Relaxed structures from a DFT study of gaseous WCl4(NH2); name: amidotetrachlorotungsten

They can include metastable forms and fragments. An ion may have rearranged or come apart. Learned potentials proposed many of the starting structures.

The cation of WCl4(NH2) (4 Cl, 2 H, 1 N and 1 W atoms, charge +1, singlet), relaxed in ωB97X-D3(BJ):
8
pbc="F F F"
W 0.578 -0.258 -0.041
Cl 2.185 0.781 -1.126
Cl 0.954 0.874 1.847
Cl -0.236 -1.193 -1.898
Cl 0.994 -2.202 0.901
N -1.154 0.516 0.082
H -1.886 0.35 -0.596
H -1.435 1.133 0.832

The anion of WCl4(NH2) (4 Cl, 2 H, 1 N and 1 W atoms, charge -1, triplet), relaxed in ωB97X-D3(BJ):
8
pbc="F F F"
W 0.548 -0.191 -0.196
Cl 1.203 0.419 -2.332
Cl 1.456 1.841 0.719
Cl -0.568 -2.15 -1.039
Cl 1.821 -1.475 1.253
N -1.163 0.406 0.416
H -1.29 1.282 0.901
H -2.006 -0.132 0.278
